Relaxed structures from a DFT study of Mg on Si's site next to O on N's site in Si3N4 (P63/m)

They can include metastable forms and reference structures, such as a clean host or a free molecule. Learned potentials proposed many of the starting structures, and made any amorphous part.

A periodic cell (MgN95OSi71, charge -1), relaxed in DD-r2SCAN (24.8% exact exchange):
168
Lattice="0 -13.1054 0 11.3496 -6.5527 0 -3.7832 6.5527 11.5686" pbc="T T T"
N 8.578 -15.26 0.726
Si 5.368 -14.614 0.725
Si 9.982 -14.264 0.73
N 5.198 -12.896 0.723
N 1.359 -11.155 0.719
N 8.942 -11.146 0.734
Si -0.217 -10.458 0.727
Si 7.364 -10.433 0.724
N -0.004 -8.75 0.719
N 4.799 -8.728 0.715
N 7.568 -8.731 0.735
Si 1.582 -8.077 0.721
Si 9.148 -8.06 0.717
Si 6.179 -7.668 0.696
N 1.41 -6.355 0.72
N 8.998 -6.346 0.716
N 5.159 -4.511 0.691
Si 3.576 -3.871 0.715
N 1.018 -2.172 0.715
N 3.777 -2.164 0.724
Si 2.403 -1.142 0.721
N 6.236 -6.642 1.973
N 3.775 -10.945 2.128
Si 5.995 -5.021 2.133
N 10.33 -17.513 2.175
Si 7.782 -15.743 2.178
N 6.202 -15.047 2.172
N 2.364 -13.317 2.169
N 9.977 -13.322 2.171
Si 5.155 -11.949 2.167
Si 2.199 -11.598 2.164
Si 9.789 -11.614 2.165
N 6.572 -10.941 2.176
Si 3.995 -9.222 2.187
N 2.398 -8.534 2.156
N 10.002 -8.518 2.158
Si 1.398 -5.415 2.17
Si 8.908 -5.409 2.166
N 0.017 -4.381 2.167
N 2.782 -4.384 2.167
N 7.581 -4.329 2.18
Si 0.228 -2.678 2.161
N 8.583 -15.233 3.62
Si 5.368 -14.61 3.617
Si 9.996 -14.257 3.623
N 5.188 -12.892 3.616
N 1.37 -11.15 3.612
N 8.96 -11.205 3.619
Si -0.211 -10.456 3.615
Si 7.394 -10.519 3.617
O 7.758 -8.887 3.614
N 4.727 -8.825 3.617
N 0.005 -8.749 3.619
Si 1.599 -8.084 3.617
Si 9.223 -8.079 3.614
Mg 6.238 -7.631 3.616
N 1.421 -6.359 3.616
N 8.928 -6.386 3.616
N 5.175 -4.584 3.617
Si 3.602 -3.901 3.616
N 1.017 -2.18 3.612
N 3.787 -2.184 3.614
Si 2.409 -1.157 3.61
Si 3.995 -9.223 5.046
N 2.364 -0.212 5.049
Si 5.155 -11.95 5.064
Si 2.199 -11.599 5.061
N 3.775 -10.945 5.101
N 6.572 -10.942 5.057
N 2.398 -8.534 5.078
N -1.373 -6.769 5.075
Si 1.398 -5.415 5.063
Si 8.909 -5.409 5.066
Si -1.561 -5.061 5.073
Si 5.995 -5.02 5.1
N 0.016 -4.382 5.061
N 2.783 -4.386 5.065
N 7.582 -4.328 5.059
Si 0.227 -2.678 5.063
Si 7.783 -2.637 5.06
N -1.348 -1.966 5.07
N 6.202 -1.941 5.062
N -1.02 2.146 5.054
N 6.236 -6.641 5.258
N 8.579 -15.256 6.514
N 5.199 -12.897 6.509
N 1.359 -11.154 6.503
N 8.94 -11.148 6.505
Si -0.216 -10.456 6.502
Si 7.363 -10.433 6.51
N -0.003 -8.748 6.519
N 4.799 -8.729 6.518
N 7.567 -8.731 6.493
Si 1.583 -8.076 6.513
Si 9.147 -8.06 6.511
Si -1.366 -7.709 6.519
Si 6.179 -7.668 6.535
N 1.409 -6.354 6.512
N 8.998 -6.346 6.516
N 5.161 -4.511 6.543
Si 3.577 -3.873 6.517
N 1.017 -2.176 6.507
N 3.777 -2.165 6.503
Si 5.367 -1.509 6.508
Si 2.401 -1.144 6.495
N -0.001 -4.375 7.947
N 2.372 -0.203 7.933
Si 2.197 1.514 7.948
Si 5.158 -11.954 7.953
N 3.782 -10.925 7.965
N 6.557 -10.939 7.952
Si 3.997 -9.215 7.954
N 2.414 -8.518 7.962
N -1.398 -6.758 7.959
N 6.148 -6.757 8.013
Si 1.378 -5.405 7.954
Si -1.584 -5.043 7.955
Si 5.978 -5.043 7.962
N 2.767 -4.382 7.958
N 7.568 -4.372 7.958
Si 0.206 -2.669 7.951
Si 7.773 -2.664 7.952
N -1.371 -1.968 7.952
N 6.201 -1.954 7.955
Si -2.406 1.149 7.957
N -1.018 2.171 7.955
Si 7.355 -10.442 9.4
N 0 -8.732 9.406
N 4.795 -8.731 9.414
N 7.564 -8.736 9.403
Si 1.587 -8.064 9.404
Si -1.375 -7.702 9.403
Si 6.183 -7.706 9.425
N 1.406 -6.346 9.402
N -2.417 -4.592 9.397
N 5.153 -4.585 9.415
Si 3.576 -3.889 9.403
N 1.01 -2.177 9.389
N 3.781 -2.182 9.391
Si -2.201 -1.515 9.4
Si 5.365 -1.511 9.397
Si 2.399 -1.151 9.372
N -2.373 0.203 9.402
N 5.19 0.205 9.397
N 1.367 1.969 9.388
Si -0.208 2.665 9.397
N -2.771 4.387 9.398
Si 5.157 -11.957 10.844
N 6.55 -10.939 10.842
N 2.418 -8.506 10.849
N -1.409 -6.754 10.844
Si 1.377 -5.4 10.847
Si -1.584 -5.037 10.844
N -0.001 -4.371 10.831
N 7.568 -4.373 10.848
Si 0.213 -2.661 10.849
Si 7.774 -2.666 10.841
N -1.372 -1.97 10.84
N 6.198 -1.964 10.842
N 2.363 -0.206 10.786
Si -2.403 1.147 10.847
Si 2.193 1.509 10.84
N -1.018 2.174 10.843
N 3.782 -10.928 10.852
Si 3.989 -9.221 10.855
N 6.168 -6.759 10.866
Si 5.984 -5.044 10.852
N 2.774 -4.385 10.851

A periodic cell (MgN95OSi71, net moment 1 μB), relaxed in r2SCAN:
168
Lattice="0 -13.173 0 11.4081 -6.5865 0 -3.8027 6.5865 11.6245" pbc="T T T"
N 8.617 -15.344 0.728
Si 5.391 -14.689 0.726
Si 10.026 -14.335 0.726
N 5.217 -12.966 0.725
N 1.363 -11.213 0.72
N 8.986 -11.188 0.741
Si -0.213 -10.502 0.718
N -0.011 -8.79 0.701
N 4.804 -8.73 0.733
Si 1.576 -8.111 0.717
Si 9.214 -8.085 0.737
Si 6.198 -7.728 0.662
N 1.409 -6.383 0.72
N 9.007 -6.369 0.725
N 5.166 -4.575 0.695
Si 3.572 -3.893 0.715
N 1.03 -2.187 0.717
N 3.797 -2.183 0.728
Si 2.418 -1.147 0.722
Si 7.396 -10.501 0.751
N 7.594 -8.752 0.826
O 6.212 -6.651 1.946
N 3.787 -10.999 2.136
Si 6.013 -4.972 2.134
N 10.391 -17.582 2.177
Si 7.821 -15.825 2.186
N 6.224 -15.149 2.182
N 2.381 -13.389 2.18
N 10.027 -13.393 2.173
Si 5.168 -12.019 2.18
Si 2.202 -11.663 2.173
Si 9.836 -11.678 2.179
N 6.594 -11.022 2.188
Si 3.981 -9.273 2.203
N 2.388 -8.579 2.157
N 10.082 -8.529 2.169
Si 1.392 -5.445 2.179
Si 8.994 -5.42 2.178
N 0.011 -4.401 2.178
N 2.789 -4.414 2.174
N 7.615 -4.376 2.177
Si 0.24 -2.691 2.173
N 8.621 -15.316 3.632
Si 5.391 -14.688 3.636
Si 10.042 -14.328 3.636
N 5.198 -12.968 3.631
N 9.001 -11.302 3.637
N 1.37 -11.211 3.627
Si 7.43 -10.593 3.639
Si -0.209 -10.501 3.634
N 7.759 -8.895 3.623
N 0 -8.789 3.631
N 4.706 -8.824 3.622
Si 1.598 -8.121 3.634
Si 9.285 -8.091 3.635
Mg 6.218 -7.643 3.63
N 1.426 -6.39 3.634
N 8.986 -6.382 3.624
N 5.188 -4.653 3.615
Si 3.602 -3.928 3.631
N 1.037 -2.2 3.63
N 3.809 -2.208 3.634
Si 2.427 -1.165 3.629
Si 5.168 -12.018 5.089
Si 2.206 -11.658 5.082
N 3.79 -10.995 5.114
N 6.598 -11.027 5.085
Si 3.999 -9.261 5.067
N 2.396 -8.576 5.104
N -1.379 -6.809 5.1
Si 1.4 -5.444 5.09
Si 8.956 -5.417 5.088
Si -1.569 -5.094 5.095
Si 6.027 -5.034 5.135
N 0.015 -4.403 5.088
N 2.798 -4.415 5.092
N 7.614 -4.338 5.075
Si 0.238 -2.692 5.089
Si 7.819 -2.639 5.088
N 6.227 -1.953 5.088
N -1.326 -1.945 5.095
N 2.38 -0.212 5.075
N -1.027 2.171 5.078
N 6.256 -6.661 5.272
N 8.616 -15.326 6.548
N 5.21 -12.965 6.543
N 1.362 -11.212 6.532
N 8.989 -11.203 6.533
Si -0.219 -10.504 6.534
Si 7.4 -10.503 6.527
N 4.819 -8.766 6.54
N 7.607 -8.775 6.47
Si 1.584 -8.112 6.547
Si 9.206 -8.087 6.529
N 1.414 -6.383 6.549
N 9.033 -6.369 6.54
N 1.029 -2.187 6.544
N 3.792 -2.174 6.545
Si 5.389 -1.515 6.544
Si 2.413 -1.145 6.53
N -0.007 -8.791 6.557
Si -1.376 -7.747 6.553
Si 6.2 -7.7 6.551
N 5.182 -4.523 6.574
Si 3.588 -3.888 6.552
Si 5.18 -12.01 7.987
N 3.798 -10.974 8.001
N 6.589 -10.992 7.982
Si 4.012 -9.254 7.987
N 2.422 -8.557 8.001
N -1.406 -6.787 7.999
N 6.179 -6.788 8.039
Si 1.383 -5.427 7.997
Si -1.592 -5.065 7.993
Si 6.005 -5.063 8
N -0.002 -4.39 7.993
N 2.778 -4.396 8.004
N 7.601 -4.387 7.994
Si 0.205 -2.676 7.99
Si 7.808 -2.67 7.993
N -1.381 -1.969 7.984
N 6.226 -1.959 8
N 2.385 -0.197 7.978
Si -2.426 1.161 7.991
Si 2.207 1.529 7.979
N -1.029 2.185 7.991
Si 7.392 -10.496 9.437
N 7.598 -8.778 9.423
Si 1.59 -8.099 9.449
Si -1.387 -7.736 9.449
N -2.43 -4.611 9.443
N 1.01 -2.168 9.441
Si -2.218 -1.515 9.436
Si 5.392 -1.509 9.448
Si 2.41 -1.151 9.417
N -2.395 0.209 9.442
N 5.208 0.214 9.443
N 1.365 1.979 9.43
Si -0.22 2.685 9.437
N -2.792 4.418 9.447
N -0.005 -8.773 9.453
N 4.815 -8.768 9.454
Si 6.209 -7.739 9.462
N 1.417 -6.371 9.454
N 5.173 -4.606 9.461
Si 3.592 -3.906 9.456
N 3.797 -2.185 9.471
Si 5.179 -12.009 10.891
N 3.795 -10.975 10.903
N 6.581 -10.995 10.89
Si 4.006 -9.257 10.9
N 2.422 -8.555 10.901
N -1.411 -6.783 10.898
N 6.189 -6.789 10.913
Si 1.381 -5.421 10.905
Si -1.593 -5.059 10.896
Si 6.009 -5.066 10.905
N 0 -4.379 10.895
N 2.783 -4.386 10.918
N 7.599 -4.39 10.899
Si 0.2 -2.661 10.898
Si 7.812 -2.676 10.896
N -1.387 -1.971 10.887
N 6.221 -1.966 10.906
N 2.386 -0.195 10.858
Si -2.426 1.155 10.895
Si 2.203 1.536 10.873
N -1.029 2.183 10.891

A periodic cell (MgN95OSi71, charge -1), relaxed in r2SCAN:
168
Lattice="0 -13.173 0 11.4081 -6.5865 0 -3.8027 6.5865 11.6245" pbc="T T T"
N 8.622 -15.338 0.73
Si 5.396 -14.689 0.729
Si 10.033 -14.337 0.733
N 5.225 -12.963 0.726
N 1.366 -11.213 0.722
N 8.988 -11.204 0.738
Si -0.218 -10.512 0.731
Si 7.402 -10.487 0.728
N -0.004 -8.795 0.723
N 4.823 -8.772 0.719
N 7.607 -8.775 0.739
Si 1.59 -8.118 0.724
Si 9.195 -8.101 0.72
Si 6.211 -7.707 0.699
N 1.418 -6.388 0.724
N 9.044 -6.38 0.719
N 5.185 -4.535 0.694
Si 3.595 -3.892 0.718
N 1.023 -2.183 0.719
N 3.796 -2.175 0.728
Si 2.415 -1.148 0.724
N 6.268 -6.676 1.983
N 3.794 -11.001 2.139
Si 6.025 -5.048 2.143
N 10.383 -17.604 2.186
Si 7.822 -15.825 2.189
N 6.235 -15.125 2.183
N 2.376 -13.385 2.179
N 10.028 -13.39 2.182
Si 5.181 -12.011 2.178
Si 2.211 -11.658 2.174
Si 9.839 -11.674 2.176
N 6.606 -10.998 2.187
Si 4.015 -9.269 2.198
N 2.41 -8.578 2.166
N 10.055 -8.562 2.168
Si 1.406 -5.443 2.18
Si 8.955 -5.437 2.176
N 0.017 -4.404 2.178
N 2.797 -4.408 2.177
N 7.62 -4.351 2.19
Si 0.229 -2.692 2.171
N 8.627 -15.311 3.637
Si 5.395 -14.685 3.634
Si 10.047 -14.331 3.64
N 5.215 -12.959 3.633
N 9.006 -11.264 3.637
N 1.376 -11.208 3.629
Si 7.433 -10.575 3.634
Si -0.212 -10.51 3.632
N 4.75 -8.868 3.634
O 7.797 -8.932 3.632
N 0.005 -8.794 3.636
Si 1.607 -8.126 3.634
Si 9.273 -8.12 3.631
Mg 6.269 -7.671 3.633
N 1.43 -6.392 3.634
N 8.974 -6.42 3.633
N 5.201 -4.609 3.634
Si 3.621 -3.922 3.633
N 1.023 -2.191 3.629
N 3.807 -2.195 3.632
Si 2.422 -1.163 3.627
Si 5.181 -12.012 5.089
Si 2.21 -11.658 5.085
N 3.794 -11.002 5.126
N 6.606 -10.999 5.082
Si 4.015 -9.269 5.07
N 2.41 -8.577 5.102
N -1.38 -6.803 5.1
Si 1.405 -5.443 5.087
Si 8.955 -5.437 5.09
Si -1.569 -5.088 5.098
Si 6.026 -5.047 5.126
N 0.017 -4.405 5.086
N 2.797 -4.409 5.09
N 7.621 -4.35 5.083
Si 0.229 -2.692 5.088
Si 7.823 -2.65 5.085
N -1.354 -1.975 5.094
N 6.235 -1.952 5.086
N 2.376 -0.213 5.073
N -1.025 2.157 5.079
N 6.268 -6.676 5.283
N 8.623 -15.334 6.545
N 5.226 -12.964 6.54
N 1.366 -11.211 6.534
N 8.986 -11.206 6.536
Si -0.217 -10.51 6.533
Si 7.401 -10.487 6.541
N 4.823 -8.773 6.549
N 7.606 -8.775 6.524
Si 1.591 -8.117 6.544
Si 9.194 -8.101 6.542
N 1.416 -6.387 6.544
N 9.045 -6.379 6.547
Si 3.595 -3.893 6.549
N 1.023 -2.187 6.539
N 3.796 -2.177 6.535
Si 5.395 -1.517 6.54
Si 2.414 -1.15 6.526
N -0.003 -8.794 6.551
Si -1.373 -7.749 6.551
Si 6.21 -7.707 6.566
N 5.187 -4.534 6.575
Si 5.185 -12.015 7.991
N 3.801 -10.981 8.004
N 6.591 -10.996 7.99
Si 4.017 -9.262 7.992
N 2.426 -8.562 8.001
N -1.405 -6.792 7.998
Si 1.385 -5.433 7.993
Si -1.592 -5.069 7.994
Si 6.009 -5.069 8.001
N -0.001 -4.398 7.985
N 2.781 -4.405 7.997
N 7.607 -4.394 7.997
Si 0.207 -2.682 7.99
Si 7.814 -2.677 7.99
N -1.378 -1.977 7.991
N 6.234 -1.964 7.993
N 2.383 -0.204 7.971
Si -2.419 1.155 7.995
Si 2.208 1.522 7.986
N -1.023 2.182 7.993
N 6.179 -6.792 8.052
Si 7.393 -10.495 9.445
N 7.603 -8.781 9.448
Si 1.595 -8.106 9.45
Si -1.382 -7.742 9.449
N 1.414 -6.379 9.447
N -2.431 -4.616 9.443
Si 3.594 -3.909 9.449
N 1.016 -2.187 9.434
N 3.8 -2.193 9.437
Si -2.212 -1.522 9.445
Si 5.393 -1.518 9.442
Si 2.411 -1.157 9.417
N -2.384 0.204 9.447
N 5.217 0.206 9.442
N 1.373 1.979 9.433
Si -0.209 2.679 9.442
N -2.785 4.41 9.444
N 0 -8.777 9.451
N 4.82 -8.775 9.459
Si 6.214 -7.745 9.471
N 5.179 -4.609 9.462
N 2.375 -0.206 10.838
Si 5.184 -12.019 10.896
N 3.801 -10.984 10.905
N 6.583 -10.996 10.895
Si 4.009 -9.268 10.907
N 2.431 -8.55 10.901
N -1.417 -6.789 10.897
N 6.2 -6.793 10.919
Si 1.384 -5.428 10.9
Si -1.593 -5.063 10.896
Si 6.015 -5.07 10.905
N -0.001 -4.394 10.884
N 2.788 -4.408 10.904
N 7.607 -4.395 10.9
Si 0.214 -2.674 10.901
Si 7.815 -2.679 10.893
N -1.379 -1.98 10.893
N 6.23 -1.974 10.895
Si -2.416 1.153 10.899
Si 2.204 1.517 10.892
N -1.023 2.185 10.895
